Relaxed crystal structures

Bi2O2(C4O4) (C2/m), relaxed in r2SCAN+rVV10:
{"group": "C2/m", "cell": {"a": 9.633, "b": 7.889, "c": 4.295, "beta": 95.43}, "sites": [["Bi", "4i", 0.1463, 0, 0.2928], ["C", "8j", 0.0569, 0.4071, 0.1263], ["O", "4i", 0.0743, 0, 0.766], ["O", "8j", 0.1317, 0.305, 0.2895]]}

Sr2YBiO6 (P21/c), relaxed in r2SCAN+rVV10:
{"group": "P2_1/n", "cell": {"a": 5.873, "b": 5.988, "c": 8.362, "beta": 90.15}, "sites": [["Bi", "2a", 0, 0, 0], ["Y", "2d", 0, 0, 0.5], ["Sr", "4e", 0.4892, 0.0433, 0.25], ["O", "4e", 0.9086, 0.9688, 0.2416], ["O", "4e", 0.1961, 0.2857, 0.0497], ["O", "4e", 0.2862, 0.8005, 0.0472]]}

Li3BiO4 (P2/c), relaxed in r2SCAN+rVV10:
{"group": "P2/c", "cell": {"a": 5.161, "b": 6.237, "c": 5.26, "beta": 107.86}, "sites": [["Bi", "2e", 0, 0.1502, 0.25], ["Li", "2e", 0, 0.6137, 0.25], ["Li", "2f", 0.5, 0.8469, 0.25], ["Li", "2f", 0.5, 0.4309, 0.25], ["O", "4g", 0.2359, 0.1067, 0.9867], ["O", "4g", 0.2508, 0.3729, 0.4854]]}

Na2LiBiO4 (P2/c), relaxed in r2SCAN+rVV10:
{"group": "P2/c", "cell": {"a": 5.721, "b": 6.343, "c": 5.493, "beta": 108.83}, "sites": [["Bi", "2e", 0, 0.1455, 0.25], ["Li", "2e", 0, 0.6081, 0.25], ["Na", "2f", 0.5, 0.8604, 0.25], ["Na", "2f", 0.5, 0.3954, 0.25], ["O", "4g", 0.2131, 0.1082, 0.9924], ["O", "4g", 0.2225, 0.3681, 0.4774]]}

Na2LiBiO4 (P2/c), relaxed in r2SCAN+rVV10:
{"group": "P2/c", "cell": {"a": 5.667, "b": 6.546, "c": 5.619, "beta": 113.77}, "sites": [["Bi", "2e", 0, 0.1331, 0.25], ["Na", "2e", 0, 0.6187, 0.25], ["Li", "2f", 0.5, 0.8583, 0.25], ["Na", "2f", 0.5, 0.3874, 0.25], ["O", "4g", 0.2261, 0.0988, 1.0188], ["O", "4g", 0.2496, 0.3414, 0.4944]]}

LaBiGeO6 (P312), relaxed in r2SCAN+rVV10:
{"group": "P312", "cell": {"a": 5.251, "c": 5.206}, "sites": [["La", "1a", 0, 0, 0], ["Ge", "1d", "1/3", "2/3", 0.5], ["Bi", "1f", "2/3", "1/3", 0.5], ["O", "6l", 0.3564, 0.9732, 0.2871]]}

LaBiTiO6 (P312), relaxed in r2SCAN+rVV10:
{"group": "P312", "cell": {"a": 5.349, "c": 5.15}, "sites": [["La", "1a", 0, 0, 0], ["Ti", "1d", "1/3", "2/3", 0.5], ["Bi", "1f", "2/3", "1/3", 0.5], ["O", "6l", 0.3618, 0.9829, 0.2819]]}

YBiTiO6 (P312), relaxed in r2SCAN+rVV10:
{"group": "P312", "cell": {"a": 5.289, "c": 4.836}, "sites": [["Y", "1a", 0, 0, 0], ["Ti", "1d", "1/3", "2/3", 0.5], ["Bi", "1f", "2/3", "1/3", 0.5], ["O", "6l", 0.348, 0.9824, 0.2715]]}

Sr3Bi4Sb2O18 (P321), relaxed in r2SCAN+rVV10:
{"group": "P321", "cell": {"a": 9.471, "c": 5.317}, "sites": [["Sr", "3e", 0.3365, 0, 0], ["Bi", "1b", 0, 0, 0.5], ["Bi", "3f", 0.662, 0, 0.5], ["Sb", "2d", "1/3", "2/3", 0.5047], ["O", "6g", 0.1264, 0.2118, 0.2792], ["O", "6g", 0.4457, 0.8672, 0.2921], ["O", "6g", 0.786, 0.5334, 0.2835]]}

Na2LiBiO4 (P2/c), relaxed in r2SCAN+rVV10:
{"group": "P2/c", "cell": {"a": 5.499, "b": 6.621, "c": 5.508, "beta": 106.68}, "sites": [["Bi", "2e", 0, 0.1446, 0.25], ["Na", "2e", 0, 0.6206, 0.25], ["Na", "2f", 0.5, 0.8655, 0.25], ["Li", "2f", 0.5, 0.4225, 0.25], ["O", "4g", 0.2128, 0.0989, 0.9854], ["O", "4g", 0.2561, 0.3571, 0.4493]]}

Na2LiBiO4 (P-1), relaxed in r2SCAN+rVV10:
{"group": "P-1", "cell": {"a": 5.514, "b": 6.633, "c": 5.524, "alpha": 89.04, "beta": 106.23, "gamma": 88.89}, "sites": [["Bi", "2i", -0.008, 0.143, 0.2453], ["Na", "2i", -0.0036, 0.6201, 0.2557], ["Na", "2i", 0.5023, 0.863, 0.2575], ["Li", "2i", 0.4682, 0.4113, 0.2182], ["O", "2i", 0.2116, 0.0971, 0.9832], ["O", "2i", 0.2132, 0.8989, 0.4853], ["O", "2i", 0.2443, 0.3493, 0.4347], ["O", "2i", 0.2644, 0.6396, 0.9573]]}

Na2LiBiO4 (P42/mnm), relaxed in r2SCAN+rVV10:
{"group": "P4_2/mnm", "cell": {"a": 9.143, "c": 4.436}, "sites": [["Bi", "4f", 0.1286, 0.1286, 0], ["Li", "4f", 0.3707, 0.3707, 0], ["Na", "8i", 0.1228, 0.6151, 0], ["O", "4g", 0.1076, 0.8924, 0], ["O", "4g", 0.3844, 0.6156, 0], ["O", "8i", 0.1273, 0.351, 0]]}
